Relaxed structures from a DFT study of these cases:
- bulk wurtzite Al0.75Sc0.25N; ordered alloy with zigzag chains of the rarer cation, stress-free
- bulk AlB2-type TiB2; stress-free
- a shorted capacitor of wurtzite Al0.75Sc0.25N (0001) between Ti-ended TiB2(0001) electrodes; 8 cation planes thick, ordered alloy with zigzag chains of the rarer cation, AlB2-type TiB2 strained to fit the film, abrupt single-domain model

They can include metastable forms, forms that only their symmetry keeps from distorting, and reference structures, such as a clean host or a free molecule. Many lattices were held, and may come from another functional. Learned potentials proposed many of the starting structures, and made any amorphous part.

A periodic stack of film and electrode (24 Al, 24 B, 32 N, 8 Sc and 16 Ti atoms), relaxed in r2SCAN+rVV10 with its third lattice vector free:
104
Lattice="6.4267 0 0 -3.2458 5.5843 0 -0.0149 1.864 31.5215" pbc="T T T"
N 4.81 2.794 1.83
N 1.589 2.918 1.792
N 0.077 5.518 1.793
N 3.113 5.543 2.039
Al 4.792 0.941 2.436
Sc 1.663 0.965 2.439
Al -0.007 3.729 2.402
Al 3.191 3.695 2.435
N 4.68 0.996 4.311
N 3.183 3.571 4.31
N -0.034 3.714 4.325
N 1.673 0.971 4.544
Al 4.782 2.778 4.92
Sc 3.111 5.542 4.897
Al 1.58 2.815 4.953
Al -0.017 5.561 4.953
N 4.805 2.793 6.837
N 1.581 2.933 6.823
N 0.086 5.506 6.823
N 3.091 5.532 7.013
Sc 1.648 0.958 7.388
Al -0.014 3.727 7.436
Al 4.788 0.94 7.451
Al 3.187 3.696 7.451
N 4.687 0.997 9.326
N 3.186 3.581 9.326
N -0.037 3.715 9.348
N 1.675 0.975 9.5
Al 4.781 2.78 9.933
Sc 3.126 5.553 9.905
Al 1.582 2.808 9.951
Al -0.025 5.571 9.952
N 4.804 2.794 11.844
N 1.579 2.919 11.828
N 0.071 5.515 11.829
N 3.1 5.539 12.02
Al 4.788 0.941 12.448
Al -0.017 3.727 12.428
Al 3.185 3.697 12.447
Sc 1.647 0.959 12.455
N 4.675 0.997 14.317
N 3.18 3.572 14.316
N -0.039 3.714 14.343
N 1.658 0.965 14.601
Al 4.775 2.777 14.933
Sc 3.082 5.528 14.948
Al 1.577 2.829 14.962
Al -0.009 5.555 14.964
N 4.814 2.8 16.838
N 1.598 2.964 16.834
N 0.117 5.508 16.837
N 3.093 5.535 17.048
Sc -1.585 6.552 17.25
Al -0.008 3.73 17.459
Al 3.206 3.703 17.494
Al 1.558 6.539 17.494
Ti 4.802 2.795 19.644
Ti 3.164 5.58 19.608
Ti 1.591 2.817 19.665
Ti -0.011 5.578 19.663
B -0.012 1.862 21.13
B 3.205 1.866 21.14
B -1.636 4.656 21.129
B 1.583 4.658 21.13
B -1.642 6.518 21.124
B -0.021 3.725 21.156
B 3.2 3.727 21.152
B 1.574 6.523 21.152
Ti 1.593 2.794 22.748
Ti -0.035 5.59 22.748
Ti 3.186 5.59 22.742
Ti 4.805 2.798 22.75
B -0.012 1.866 24.292
B 3.201 1.867 24.297
B -0.017 3.728 24.299
B 3.196 3.728 24.302
B -1.635 4.658 24.296
B 1.58 4.658 24.294
B -1.641 6.521 24.298
B 1.574 6.521 24.297
Ti 1.593 2.798 25.859
Ti 4.805 2.798 25.857
Ti -0.031 5.59 25.863
Ti 3.183 5.589 25.859
B -0.009 1.869 27.386
B 3.198 1.871 27.442
B -0.014 3.725 27.425
B -1.636 4.658 27.439
B 1.581 4.655 27.442
B -1.644 6.525 27.424
B 1.574 6.521 27.422
B 3.192 3.726 27.469
Ti 1.548 2.771 28.909
Ti 4.844 2.775 28.882
Ti -0.033 5.591 28.878
Ti 3.184 5.633 28.881
N 4.688 2.865 30.847
N 3.184 5.455 30.846
N 1.681 2.847 30.932
N -0.045 5.581 30.88
Al 3.209 1.862 31.432
Al 4.774 4.646 31.44
Al 1.581 4.664 31.432
Sc 3.13 7.427 31.428
